Relaxed point defects in LaAl3O6 (C2/c)

Each is one defect in a periodic cell, named by the atoms that it adds and removes. Nearby atoms may have rearranged, and its site needn't be the most stable one. Unless it was free, the lattice is the bulk crystal's, which may come from another functional.

One O vacancy (Al24La8O47, charge +3, atomic moments summing to 0.9 μB), loosely relaxed in r2SCAN:
79
Lattice="-10.7816 0 0.0191 -3.0125 8.8883 5.4527 3.0125 8.8883 -5.4527" pbc="T T T"
O -7.195 8.195 -4.64
Al -0.641 8.352 -4.441
La 1.946 10.428 -4.27
Al 2.26 7.156 -4.136
Al -5.617 7.906 -3.947
O 0.928 8.192 -3.66
O -1.72 8.195 -3.003
O -4.635 6.989 -2.858
O 0.331 11.376 -2.873
O -8.127 6.433 -2.617
O -2.713 10.725 -2.629
O -6.017 9.016 -2.47
O -0.601 5.08 -2.397
Al -7.489 5.01 -1.883
O -8.56 9.735 -1.778
Al -2.089 9.371 -1.732
O -3.355 13.992 -1.721
O -3.189 5.094 -1.552
La -4.834 2.892 -1.529
Al -9.988 10.688 -1.362
Al -4.553 6.168 -1.338
La -9.926 7.314 -1.259
Al -4.652 15.093 -1.276
La -4.335 11.708 -1.214
O -5.954 5.19 -1.058
Al -1.757 13.817 -0.975
Al -7.075 9.354 -0.942
O -0.523 9.595 -0.927
Al -1.57 4.939 -0.832
O -6.142 14.329 -0.755
Al -7.672 15.131 -0.845
O -8.548 4.798 -0.522
O -3.321 9.527 -0.408
O -3.33 0.656 -0.272
O -6.264 10.719 -0.246
O -6.943 2.05 -0.065
O -1.193 15.205 -0.111
O -0.854 6.309 -0.031
O -9.745 11.676 0.014
O -7.459 16.829 0.029
O -4.432 7.015 0.132
O -9.845 2.396 0.225
O -8.944 14.577 0.223
O -4.147 15.802 0.203
O -7.543 8.247 0.347
O -2.147 12.608 0.274
Al -8.431 3.347 0.386
O -1.952 3.806 0.47
O -4.762 3.62 0.848
Al -3.745 8.401 0.899
Al -9.104 12.985 0.969
O -10.126 8.202 1.119
O -4.735 12.52 1.068
Al -6.201 11.569 1.26
Al -6.093 2.664 1.399
La -6.184 6.068 1.379
La -11.432 10.562 1.39
Al -11.503 7.185 1.473
O -2.16 8.18 1.61
O -7.492 12.679 1.625
Al -3.24 3.895 1.732
La -5.673 14.825 1.696
O -7.526 3.621 1.847
Al -3.144 12.781 1.793
Al -8.553 8.423 1.856
O -4.816 8.227 2.399
O -10.113 12.633 2.419
O -2.423 11.479 2.642
O -7.826 7.122 2.736
O -6.156 10.67 2.727
O -3.736 5.075 2.988
O -11.39 6.494 3.058
O -9.022 9.619 3.133
Al -5.398 9.41 3.631
O -11.769 9.552 3.697
La -2.746 7.347 3.812
Al -2.334 10.573 4.083
O -3.799 9.676 4.329
Al -10.213 9.408 4.44

One La vacancy (Al24La7O48, charge -3), loosely relaxed in r2SCAN:
79
Lattice="-10.7816 0 0.0191 -3.0125 8.8883 5.4527 3.0125 8.8883 -5.4527" pbc="T T T"
O -4.372 8.371 -5.045
O -7.041 8.026 -4.535
Al -0.67 8.431 -4.478
Al 2.261 7.257 -4.091
Al -5.588 8.429 -3.686
O 0.782 8.025 -3.627
O -1.888 8.369 -3.121
O -4.953 7.023 -2.853
O 0.366 11.363 -2.879
O -6.962 12.829 -2.934
O -8.164 6.38 -2.61
O -2.969 10.837 -2.572
O -0.591 5.05 -2.411
O -5.929 9.481 -2.287
O -0.532 13.962 -2.33
Al -7.592 4.953 -1.794
O -3.233 5.285 -1.84
Al -2.242 9.471 -1.754
Al -7.567 13.923 -1.714
O -3.253 14.029 -1.705
O -8.719 9.378 -1.564
Al 0.784 10.543 -1.471
La -4.892 11.729 -1.51
Al -4.667 6.178 -1.399
La -9.943 7.254 -1.33
Al -4.596 15.071 -1.316
La -4.376 2.842 -1.197
Al -1.699 5.03 -0.997
O -6.01 5.134 -1.015
O -0.673 9.623 -0.966
Al -7.109 9.362 -0.929
Al -1.675 13.839 -0.919
O -6.027 14.169 -0.879
O -8.725 5.084 -0.373
O -3.372 9.496 -0.347
O -8.665 13.944 -0.293
O -6.301 1.951 -0.136
O -1.004 6.355 -0.115
O -6.543 10.799 -0.094
O -1.105 15.265 -0.098
O -4.348 6.939 0.101
O -9.728 11.405 0.065
O -4.315 15.911 0.143
O -9.653 2.493 0.157
O -2.318 3.94 0.221
O -7.372 8.201 0.421
O -2.019 12.697 0.406
Al -9.128 3.896 0.941
Al -3.739 8.344 0.941
O -4.745 12.554 0.917
O -10.122 8.16 1.032
Al -9.077 12.753 0.967
O -4.789 3.791 1.087
Al -6.142 2.749 1.374
La -6.151 6.057 1.365
Al -11.531 7.193 1.38
La -11.527 10.568 1.381
Al -6.142 11.605 1.373
La -6.142 15.117 1.363
O -7.501 3.783 1.659
O -2.161 8.155 1.709
Al -3.159 3.89 1.802
Al -8.545 8.35 1.799
O -7.541 12.551 1.829
Al -3.206 12.751 1.775
O -4.913 8.2 2.315
O -10.269 12.699 2.333
O -7.936 6.946 2.639
O -2.559 11.395 2.667
O -5.737 10.797 2.839
O -11.272 6.363 2.862
O -8.912 9.501 3.088
Al -5.175 9.356 3.67
O -11.612 9.627 3.712
La -2.338 7.248 4.077
Al -13.073 10.545 4.209
O -3.563 9.372 4.302
Al -10.04 9.475 4.496
O -6.353 9.481 5.028

One La vacancy (Al24La7O48, charge -2, atomic moments summing to 0.9 μB), loosely relaxed in r2SCAN:
79
Lattice="-10.7816 0 0.0191 -3.0125 8.8883 5.4527 3.0125 8.8883 -5.4527" pbc="T T T"
O -4.377 8.347 -5.053
O -7.04 8.043 -4.528
Al -0.682 8.416 -4.484
Al -8.52 7.267 -4.073
Al -5.577 8.415 -3.679
O 0.782 8.043 -3.636
O -1.884 8.348 -3.114
O -6.984 12.812 -2.943
O -4.946 7.012 -2.844
O 0.447 11.42 -2.849
O -8.172 6.385 -2.61
O -2.939 10.835 -2.575
O -0.578 5.054 -2.402
O -5.901 9.486 -2.29
O -0.534 13.945 -2.328
Al -7.589 4.959 -1.801
O -3.236 5.262 -1.827
Al -2.236 9.46 -1.759
Al -7.571 13.912 -1.716
O -3.251 14.032 -1.711
O -8.692 9.373 -1.575
La -4.842 11.734 -1.484
Al -4.659 6.173 -1.387
La -9.982 7.228 -1.362
Al -9.966 10.539 -1.428
Al -4.606 15.064 -1.327
La -4.426 2.844 -1.224
Al -1.696 5.02 -0.996
O -6.014 5.138 -1.006
O -0.656 9.643 -0.993
Al -7.075 9.37 -0.936
Al -1.679 13.847 -0.911
O -6.027 14.147 -0.891
O -8.725 5.064 -0.376
O -3.358 9.496 -0.348
O -8.682 13.948 -0.303
O -6.33 1.946 -0.132
O -1.02 6.353 -0.112
O -6.523 10.807 -0.1
O -1.095 15.272 -0.101
O -9.729 2.545 0.128
O -4.345 6.935 0.117
O -9.707 11.396 0.078
O -4.324 15.9 0.134
O -2.293 3.92 0.229
O -7.368 8.227 0.425
O -2.02 12.697 0.404
Al -3.728 8.347 0.941
O -4.745 12.569 0.932
Al -9.133 3.912 0.957
O -10.126 8.165 1.016
Al -9.081 12.763 0.967
O -4.777 3.772 1.082
Al -6.142 2.741 1.374
La -6.148 6.036 1.367
Al -11.532 7.194 1.38
La -0.75 10.581 1.359
Al -6.142 11.613 1.373
La -6.145 15.09 1.365
O -7.51 3.766 1.664
O -2.158 8.162 1.725
Al -3.153 3.911 1.785
Al -8.556 8.352 1.8
O -7.54 12.565 1.815
Al -3.201 12.76 1.775
O -4.918 8.225 2.313
O -10.266 12.697 2.335
O -7.94 6.941 2.625
O -2.578 11.386 2.656
O -5.759 10.805 2.845
O -11.258 6.361 2.857
O -8.927 9.5 3.089
Al -5.207 9.366 3.677
O -11.627 9.646 3.736
La -2.297 7.228 4.106
Al -2.32 10.539 4.168
O -3.59 9.367 4.313
Al -10.048 9.462 4.501
O -6.38 9.483 5.031

One Al vacancy (Al23La8O48, charge -3), loosely relaxed in r2SCAN:
79
Lattice="-10.7816 0 0.0191 -3.0125 8.8883 5.4527 3.0125 8.8883 -5.4527" pbc="T T T"
O -7.135 8.201 -4.479
Al -0.709 8.42 -4.458
Al 2.189 7.273 -4.208
La -8.146 10.851 -3.958
Al -5.591 8.35 -3.662
O 0.807 8.137 -3.636
O -1.93 8.347 -3.139
O 0.474 11.333 -2.955
O -8.159 6.246 -2.903
O -4.875 7.057 -2.742
O -2.958 10.817 -2.486
O -0.424 4.984 -2.367
O -6.028 9.54 -2.401
O -0.491 13.862 -2.303
O -7.382 12.256 -2.226
Al -7.486 4.978 -1.93
O -3.107 5.248 -1.77
Al -2.271 9.399 -1.74
O -8.654 9.525 -1.685
O -3.292 14.071 -1.735
La -4.972 11.874 -1.595
Al -7.685 13.822 -1.562
Al 0.751 10.565 -1.453
La -4.65 2.75 -1.339
Al -4.547 6.123 -1.321
La -9.734 7.183 -1.271
Al -4.605 15.13 -1.334
O -5.859 4.979 -1.22
Al -1.545 4.975 -0.967
O -0.678 9.662 -1.001
Al -1.704 13.91 -0.993
O -6.067 14.225 -0.957
Al -7.083 9.438 -0.908
O -8.336 5.522 -0.484
O -3.324 9.248 -0.34
O -1.165 15.427 -0.277
O -0.915 6.41 -0.206
O -9.886 2.776 -0.064
O -8.758 14.09 -0.143
O -6.391 1.828 -0.024
O -6.286 10.641 0.037
O -9.718 11.42 0.044
O -4.5 6.799 0.248
O -4.321 15.88 0.177
O -7.509 17.127 0.335
O -2.007 3.964 0.414
O -7.574 8.269 0.353
O -1.957 12.812 0.381
O -4.741 12.702 0.939
O -4.724 3.636 0.983
Al -3.795 8.217 1.002
Al -9.091 12.751 0.975
La -6.604 5.845 1.121
O -10.208 8.2 1.117
La -0.75 10.503 1.3
Al -6.141 2.701 1.441
Al -0.757 7.088 1.355
Al -6.034 11.623 1.411
La -6.135 15.035 1.383
O -7.465 3.761 1.742
O -7.501 12.545 1.722
Al -3.149 12.797 1.714
Al -3.168 3.899 1.776
O -2.196 7.989 1.769
Al -8.609 8.422 1.818
O -4.867 8.353 2.396
O -2.631 11.284 2.439
O -10.233 12.554 2.355
O -7.955 7.077 2.672
O -11.297 6.164 2.813
O -5.74 10.928 2.958
O -8.985 9.592 3.104
Al -5.192 9.443 3.727
O -11.684 9.636 3.714
Al -2.327 10.654 4.031
La -2.265 7.283 4.076
Al -10.13 9.441 4.522
O -3.626 9.571 4.492
O -6.402 9.495 5.067

One Al vacancy (Al23La8O48, charge -2, atomic moments summing to 0.9 μB), loosely relaxed in r2SCAN:
79
Lattice="-10.7816 0 0.0191 -3.0125 8.8883 5.4527 3.0125 8.8883 -5.4527" pbc="T T T"
Al -0.718 8.408 -4.463
O -7.132 8.207 -4.446
Al 2.219 7.26 -4.14
La -8.148 10.892 -3.972
Al -5.568 8.358 -3.665
O 0.798 8.113 -3.633
O -1.922 8.33 -3.127
O 0.491 11.338 -2.965
O -4.863 7.055 -2.75
O -8.156 6.315 -2.735
O -2.962 10.819 -2.509
O -0.463 5.02 -2.394
O -6 9.548 -2.403
O -7.391 12.25 -2.251
O -0.489 13.877 -2.31
Al -7.499 4.922 -1.937
O -3.149 5.212 -1.757
Al -2.272 9.407 -1.752
O -8.647 9.527 -1.716
O -3.257 14.108 -1.738
La -4.977 11.852 -1.594
Al -7.68 13.813 -1.568
Al 0.763 10.572 -1.465
La -4.626 2.751 -1.336
Al -4.566 6.133 -1.318
La -9.901 7.265 -1.324
Al -4.608 15.123 -1.331
O -5.918 5.03 -1.168
Al -1.573 4.961 -0.978
O -0.648 9.618 -1.045
Al -1.678 13.916 -0.978
O -6.059 14.2 -0.971
Al -7.078 9.39 -0.931
O -8.492 5.294 -0.467
O -3.282 9.304 -0.309
O -0.972 6.404 -0.198
O -1.098 15.39 -0.206
O -9.871 2.924 -0.11
O -8.74 14.079 -0.139
O -6.39 1.847 -0.046
O -6.307 10.596 0.038
O -9.734 11.405 0.039
O -4.466 6.837 0.24
O -4.329 15.866 0.182
O -7.584 8.171 0.293
O -7.515 17.134 0.311
O -2.003 3.94 0.407
O -1.975 12.805 0.373
O -4.76 12.678 0.92
O -4.722 3.659 0.988
Al -3.769 8.25 1.018
Al -9.086 12.73 0.961
O -10.21 8.167 1.076
La -6.483 5.862 1.219
La -0.79 10.495 1.273
Al -6.144 2.718 1.422
Al -0.768 7.076 1.367
Al -6.045 11.592 1.403
La -6.146 14.999 1.367
O -7.451 3.808 1.735
O -7.509 12.516 1.728
Al -3.173 12.808 1.698
Al -3.162 3.908 1.776
O -2.174 8.022 1.79
Al -8.611 8.387 1.788
O -10.245 12.563 2.326
O -4.834 8.342 2.43
O -2.639 11.309 2.435
O -7.937 7.063 2.661
O -11.301 6.162 2.823
O -5.73 10.919 2.956
O -8.979 9.563 3.075
Al -5.166 9.454 3.749
O -11.68 9.693 3.718
Al -2.31 10.714 4.023
La -13.014 7.304 4.133
Al -10.118 9.45 4.499
O -3.602 9.645 4.528
O -6.386 9.49 5.076

One interstitial La atom (Al24La9O48, charge +3), loosely relaxed in r2SCAN:
81
Lattice="-10.7816 0 0.0191 -3.0125 8.8883 5.4527 3.0125 8.8883 -5.4527" pbc="T T T"
O -4.311 8.17 -4.989
O -7.066 8.007 -4.522
Al -0.722 8.498 -4.473
Al 2.175 7.348 -4.093
La -8.55 10.762 -3.994
Al -5.54 8.246 -3.681
O 0.873 8.387 -3.666
O -5.102 6.689 -2.953
O -1.816 8.304 -3.014
O -7.017 12.77 -3.014
O 0.326 11.465 -2.764
O -8.321 6.243 -2.709
O -2.801 10.907 -2.607
O -0.652 5.028 -2.392
O -5.921 9.37 -2.345
Al -7.492 14.033 -1.906
O -3.36 5.058 -1.694
Al -2.262 9.493 -1.734
O -8.577 9.912 -1.622
O -3.331 13.964 -1.606
La -4.86 2.765 -1.51
Al -7.785 5.018 -1.475
La -4.662 11.759 -1.513
La 0.535 7.209 -1.421
Al -4.726 6.123 -1.34
Al 0.609 10.596 -1.321
Al -4.615 15.116 -1.264
Al -7.029 9.348 -0.96
Al -1.762 4.912 -0.93
O -0.712 9.576 -0.888
Al -1.729 13.888 -0.933
O -6.085 14.262 -0.869
O -6.181 5.299 -0.845
O -8.63 13.328 -0.798
O -3.449 0.688 -0.386
O -3.493 9.643 -0.418
O -8.959 5.289 -0.216
O -1.215 6.392 -0.182
O -6.422 1.81 -0.079
O -6.576 10.928 -0.132
O -1.017 15.263 -0.078
Al -8.091 11.865 -0.028
O -4.373 7.058 0.066
O -9.722 2.628 0.164
O -4.186 15.882 0.217
O -9.736 11.336 0.268
O -7.391 8.332 0.414
O -1.969 3.859 0.488
O -1.722 12.844 0.523
O -4.722 3.736 0.849
O -10.129 8.039 0.924
Al -3.747 8.469 0.877
O -4.569 12.557 0.868
Al -9.057 4.003 0.975
La -9.938 13.766 1.144
Al -6.082 2.748 1.31
Al -0.809 7.162 1.297
Al -5.955 11.688 1.405
La -6.027 6.093 1.482
O -7.518 12.568 1.527
La -5.97 15.052 1.499
O -7.436 3.814 1.632
O -2.128 8.295 1.592
La -11.402 10.364 1.61
Al -3.243 3.949 1.774
Al -8.59 8.295 1.759
Al -3.059 12.784 1.785
O -4.686 8.34 2.467
O -2.523 11.352 2.615
O -7.848 7.014 2.678
O -11.399 6.467 2.878
O -5.868 10.866 2.868
O -10.418 12.518 2.921
O -3.739 5.162 3.017
O -9.163 9.471 3.011
Al -5.254 9.507 3.746
La -2.571 7.5 3.845
O -11.762 9.502 3.9
Al -13.063 10.66 4.187
Al -10.121 9.313 4.575
O -3.707 9.71 4.59

One interstitial La atom (Al24La9O48, charge +2, atomic moments summing to 0.4 μB), relaxed in r2SCAN:
81
Lattice="-10.7816 0 0.0191 -3.0125 8.8883 5.4527 3.0125 8.8883 -5.4527" pbc="T T T"
O -4.272 8.171 -4.984
O -6.994 7.843 -4.56
Al -0.671 8.488 -4.458
Al 2.214 7.304 -4.061
La -8.534 10.808 -3.964
Al -5.52 8.267 -3.695
O 0.933 8.404 -3.642
O -1.79 8.297 -3.028
O -5.025 6.739 -2.935
O -8.403 6.067 -2.787
O 0.241 11.427 -2.838
O -2.771 10.9 -2.601
O -5.913 9.52 -2.476
O -0.65 5.026 -2.38
Al -7.475 14.029 -1.895
O -3.347 5.059 -1.692
Al -2.241 9.469 -1.745
O -3.335 13.981 -1.651
La -4.894 2.769 -1.531
Al -7.785 4.961 -1.516
O -8.514 10.351 -1.475
La -4.661 11.713 -1.496
La 0.635 7.214 -1.385
Al -4.71 6.124 -1.335
Al 0.521 10.714 -1.316
Al -4.599 15.128 -1.251
Al -7.08 9.236 -1.069
Al -1.746 4.92 -0.927
O -6.169 5.273 -0.912
O -0.688 9.564 -0.9
Al -1.752 13.891 -0.925
O -6.08 14.302 -0.855
O -8.587 13.258 -0.824
O -3.442 0.68 -0.375
O -3.481 9.598 -0.441
O -8.887 5.301 -0.201
O -1.169 6.386 -0.172
O -6.498 10.856 -0.152
Al -8.133 11.683 -0.151
O -6.433 1.827 -0.064
O -1.064 15.278 -0.088
O -9.746 2.666 0.135
O -4.384 7.032 0.098
O -4.129 15.865 0.234
O -9.882 11.441 0.285
O -1.967 3.878 0.5
O -7.406 8.444 0.505
O -1.819 12.802 0.484
O -4.743 3.776 0.843
Al -3.752 8.46 0.882
O -4.631 12.581 0.893
Al -9.038 4.005 0.97
O -10.133 8.057 0.977
La -9.818 13.744 1.134
Al -6.069 2.752 1.325
Al -0.808 7.163 1.316
La -6.116 6.11 1.439
Al -6.001 11.637 1.378
O -7.602 12.431 1.489
La -5.909 15.052 1.519
O -7.43 3.806 1.641
O -2.137 8.281 1.596
La -11.432 10.379 1.626
Al -3.263 3.972 1.759
Al -8.598 8.346 1.81
Al -3.098 12.783 1.783
O -10.021 3.914 2.411
O -4.695 8.359 2.467
O -2.569 11.345 2.622
O -7.866 7.044 2.709
O -11.407 6.454 2.895
O -5.851 10.897 2.894
O -10.402 12.435 2.936
O -3.719 5.145 3.043
O -9.172 9.502 3.055
La -2.6 7.473 3.844
Al -5.253 9.52 3.755
O -11.773 9.503 3.925
Al -2.303 10.647 4.169
Al -10.132 9.325 4.601
O -3.714 9.699 4.63

One interstitial Al atom (Al25La8O48, charge +3), loosely relaxed in r2SCAN:
81
Lattice="-10.7816 0 0.0191 -3.0125 8.8883 5.4527 3.0125 8.8883 -5.4527" pbc="T T T"
O -7.112 8.311 -4.519
Al -0.854 8.369 -4.409
La -8.455 10.763 -4.125
Al -8.393 7.307 -4.02
Al -5.533 8.398 -3.692
O 0.651 7.649 -3.603
O -2.01 8.389 -3.118
O 0.443 11.423 -2.927
O -5.032 6.964 -2.849
O -0.495 5.066 -2.669
O -8.097 6.376 -2.624
O -2.777 10.961 -2.45
O -5.964 9.546 -2.393
O -0.423 13.972 -2.293
O -3.18 5.234 -1.859
O -8.715 9.532 -1.889
Al -7.506 4.946 -1.812
Al -7.596 13.823 -1.795
O -3.182 14.085 -1.843
Al -2.249 9.452 -1.713
Al -4.59 6.169 -1.387
Al 0.683 10.574 -1.45
La -4.814 11.613 -1.449
La -4.626 2.826 -1.305
Al -4.554 15.028 -1.344
Al -1.637 5.028 -1.067
La -9.698 7.303 -1.083
O -5.989 14.08 -1.09
O -5.927 5.076 -1.049
Al -7.153 9.398 -1.034
Al -1.654 13.903 -1.04
O -0.64 9.547 -0.949
O -3.436 9.526 -0.354
O -8.566 5.179 -0.328
O -8.587 13.967 -0.266
O -0.864 6.332 -0.238
O -6.68 10.813 -0.185
O -9.76 2.719 -0.063
O -6.349 1.862 -0.001
O -9.761 11.424 0.03
O -1.197 15.303 -0.002
O -4.351 6.946 0.126
O -2.05 3.905 0.287
O -7.6 8.248 0.284
O -4.172 15.571 0.325
O -7.401 17.087 0.364
O -2.326 13.211 0.523
Al -9.035 3.97 0.901
O -4.888 12.391 0.933
Al -9.13 12.762 0.944
O -4.736 3.815 1.026
Al -3.717 8.36 0.953
O -10.136 8.091 1.165
La -6.468 14.842 1.217
Al -2.776 14.832 1.248
La -6.202 6.07 1.286
Al -0.78 7.074 1.314
Al -6.302 11.465 1.35
Al -6.069 2.762 1.451
La -11.282 10.339 1.503
O -7.508 3.727 1.721
O -2.115 8.128 1.673
Al -3.15 3.993 1.754
Al -3.377 12.464 1.75
O -7.595 12.556 1.8
Al -8.544 8.424 1.862
O -10.176 3.794 2.333
O -10.292 12.662 2.33
O -4.742 8.175 2.442
O -2.54 11.17 2.447
O -11.38 6.231 2.812
O -7.767 7.19 2.776
O -5.988 10.635 2.822
O -9.077 9.645 3.05
Al -5.259 9.317 3.709
O -11.686 9.526 3.832
La -2.312 7.285 3.985
Al -2.289 10.564 4.042
O -3.718 9.679 4.508
Al -10.079 9.425 4.573
O -6.365 9.343 5.148

O in place of one La atom (Al24La7O49, charge +1, atomic moments summing to 1.7 μB), loosely relaxed in r2SCAN:
80
Lattice="-10.7816 0 0.0191 -3.0125 8.8883 5.4527 3.0125 8.8883 -5.4527" pbc="T T T"
O -7.073 8.135 -4.518
Al -0.753 8.251 -4.505
Al 2.26 7.286 -4.091
O 0.749 8.01 -3.657
Al -5.56 8.408 -3.701
O -8.448 11.652 -3.509
O -1.897 8.166 -3.106
O -7.411 12.534 -3.049
O -4.986 6.978 -2.877
O 1.148 11.907 -2.738
O -8.157 6.42 -2.601
O -2.887 10.723 -2.627
O -0.446 5.031 -2.332
O -5.785 9.451 -2.26
O -0.506 13.874 -2.265
Al -7.576 4.978 -1.824
O -3.208 5.287 -1.833
Al -2.152 9.364 -1.84
O -3.235 14.053 -1.804
Al -7.678 13.826 -1.661
O -8.539 9.447 -1.646
Al -4.644 6.183 -1.399
La -9.98 7.255 -1.382
Al -9.792 10.593 -1.405
Al -4.68 14.96 -1.414
La -4.6 2.812 -1.267
O -0.534 9.778 -1.264
La -4.491 11.654 -1.216
O -6.032 13.866 -1.12
O -5.977 5.091 -1.043
Al -1.663 5.053 -1.028
Al -6.963 9.366 -0.902
Al -1.706 13.882 -0.921
O -8.593 5.077 -0.315
O -3.15 9.457 -0.323
O -8.683 13.987 -0.224
O -6.502 1.997 -0.134
O -1.012 6.402 -0.147
O -6.362 10.772 -0.055
O -1.043 15.255 -0.087
O -9.861 2.54 0.027
O -4.448 6.983 0.117
O -9.682 11.401 0.106
O -4.437 15.771 0.075
O -2.3 3.99 0.24
O -2.157 12.664 0.311
O -7.444 17.181 0.329
O -7.397 8.253 0.441
Al -9.067 3.794 0.804
Al -3.68 8.319 0.94
O -10.18 8.237 1.006
O -4.801 12.66 1.05
Al -9.127 12.774 1.02
O -4.791 3.69 1.12
La -6.32 6.019 1.252
La -0.808 10.533 1.269
La -6.252 14.979 1.304
Al -6.222 2.707 1.4
Al -11.52 7.165 1.38
Al -6.16 11.624 1.43
O -7.658 3.643 1.828
Al -3.182 4.051 1.751
O -2.174 8.053 1.787
Al -8.602 8.383 1.81
O -7.574 12.575 1.818
Al -3.205 12.776 1.8
O -4.866 8.333 2.344
O -10.339 12.685 2.334
O -2.646 11.296 2.545
O -8.029 6.924 2.586
O -11.231 6.219 2.788
O -5.841 10.835 2.924
O -8.922 9.529 3.113
Al -5.321 9.391 3.73
O -11.664 9.609 3.667
Al -2.341 10.512 4.069
La -12.978 7.193 4.18
O -3.64 9.299 4.26
Al -10.101 9.462 4.478
O -6.458 9.411 5.081

O in place of one La atom (Al24La7O49, charge -1), loosely relaxed in r2SCAN:
80
Lattice="-10.7816 0 0.0191 -3.0125 8.8883 5.4527 3.0125 8.8883 -5.4527" pbc="T T T"
O -4.426 8.35 -5.074
O -7.074 8.107 -4.475
Al -0.738 8.261 -4.507
Al -8.523 7.27 -4.041
Al -5.582 8.426 -3.651
O 0.742 7.993 -3.635
O -8.391 11.625 -3.466
O -1.908 8.228 -3.114
O -7.37 12.618 -3.047
O -5.003 6.965 -2.871
O 1.157 11.906 -2.724
O -8.155 6.418 -2.561
O -2.957 10.735 -2.621
O -0.482 5.05 -2.338
O -0.494 13.881 -2.254
O -5.826 9.466 -2.221
O -3.195 5.295 -1.889
Al -7.568 4.976 -1.778
Al -2.195 9.4 -1.824
O -3.227 14.077 -1.785
Al -7.698 13.851 -1.657
O -8.633 9.416 -1.618
Al -4.635 6.153 -1.411
Al -9.819 10.609 -1.387
Al -4.673 14.969 -1.398
La -9.964 7.267 -1.335
La -4.621 11.604 -1.273
La -4.461 2.775 -1.167
O -0.593 9.843 -1.239
O -6.046 13.906 -1.1
O -5.971 5.093 -0.999
Al -1.683 5.06 -1.017
Al -7.047 9.356 -0.912
Al -1.7 13.875 -0.913
O -8.634 5.106 -0.307
O -3.215 9.485 -0.311
O -8.653 13.968 -0.184
O -6.454 2.024 -0.127
O -1.016 6.393 -0.117
O -1.065 15.254 -0.067
O -6.471 10.774 -0.044
O -9.784 2.538 0.086
O -4.36 6.951 0.082
O -9.703 11.414 0.132
O -4.436 15.766 0.101
O -2.328 3.998 0.228
O -2.148 12.684 0.343
O -7.441 8.219 0.434
Al -9.086 3.846 0.846
O -10.209 8.248 1.038
Al -3.73 8.321 0.959
O -4.817 12.618 1.035
Al -9.121 12.763 1.062
O -4.756 3.666 1.181
La -6.247 6.142 1.31
La -0.831 10.555 1.31
La -6.288 14.995 1.285
Al -6.225 2.753 1.408
Al -0.772 7.182 1.386
Al -6.181 11.595 1.443
O -7.646 3.696 1.828
Al -3.139 4.054 1.761
O -2.192 8.109 1.779
Al -8.617 8.383 1.82
Al -3.227 12.783 1.809
O -7.585 12.531 1.885
O -4.972 8.198 2.276
O -10.348 12.709 2.355
O -8.059 6.926 2.61
O -2.627 11.345 2.597
O -11.281 6.276 2.846
O -5.794 10.77 2.897
O -8.934 9.526 3.128
Al -5.236 9.301 3.681
O -11.665 9.638 3.695
Al -2.37 10.531 4.135
La -13.052 7.3 4.185
O -3.617 9.34 4.3
Al -10.102 9.501 4.502
O -6.424 9.37 5.043

O in place of one La atom (Al24La7O49, charge -3), loosely relaxed in r2SCAN:
80
Lattice="-10.7816 0 0.0191 -3.0125 8.8883 5.4527 3.0125 8.8883 -5.4527" pbc="T T T"
O -4.393 8.365 -5.044
O -7.056 8.037 -4.518
Al -0.683 8.418 -4.468
Al 2.256 7.242 -4.091
Al -5.602 8.432 -3.672
O 0.773 7.997 -3.632
O -1.889 8.38 -3.105
O -0.015 11.034 -3.091
O 1.358 11.784 -2.866
O -6.942 12.831 -2.937
O -4.972 7.026 -2.841
O -8.164 6.378 -2.604
O -2.929 10.863 -2.542
O -0.536 5.014 -2.392
O -5.925 9.49 -2.278
O -0.464 13.831 -2.271
O -3.197 5.32 -1.878
Al -7.58 4.953 -1.794
Al -2.228 9.476 -1.735
Al -7.551 13.906 -1.709
O -3.217 14.057 -1.723
O -8.731 9.364 -1.563
Al 0.824 10.588 -1.513
La -4.88 11.73 -1.498
Al -4.642 6.172 -1.4
La -9.953 7.249 -1.329
Al -4.577 15.066 -1.316
La -4.367 2.836 -1.179
Al -1.681 5.013 -1.019
O -5.984 5.113 -1.043
O -0.65 9.662 -0.959
Al -7.117 9.372 -0.931
Al -1.653 13.816 -0.92
O -5.991 14.13 -0.898
O -8.664 5.111 -0.334
O -3.356 9.47 -0.333
O -8.6 13.98 -0.239
O -6.272 1.931 -0.097
O -0.985 6.31 -0.092
O -6.555 10.809 -0.096
O -1.076 15.245 -0.103
O -9.751 11.456 0.028
O -9.678 2.537 0.111
O -4.348 6.919 0.11
O -2.353 3.896 0.153
O -4.348 15.905 0.152
O -7.387 8.216 0.426
O -2.026 12.684 0.398
Al -9.116 3.895 0.944
O -4.748 12.549 0.931
O -10.13 8.159 1.041
Al -3.734 8.318 0.954
Al -9.075 12.76 0.976
O -4.773 3.831 1.095
La -6.185 6.047 1.32
La -6.205 15.101 1.32
Al -6.105 2.764 1.395
Al -11.524 7.169 1.394
La -11.52 10.559 1.373
Al -6.144 11.597 1.379
O -7.494 3.758 1.672
O -2.161 8.119 1.725
Al -3.105 3.873 1.781
Al -8.553 8.353 1.812
O -7.547 12.533 1.847
Al -3.199 12.731 1.772
O -4.918 8.179 2.318
O -10.277 12.696 2.33
O -7.942 6.951 2.647
O -2.57 11.347 2.632
O -5.747 10.774 2.835
O -11.252 6.355 2.881
O -8.923 9.51 3.092
Al -5.179 9.336 3.67
O -11.611 9.626 3.725
La -2.295 7.249 4.102
Al -13.086 10.536 4.194
O -3.567 9.356 4.304
Al -10.04 9.484 4.51
O -6.361 9.446 5.02
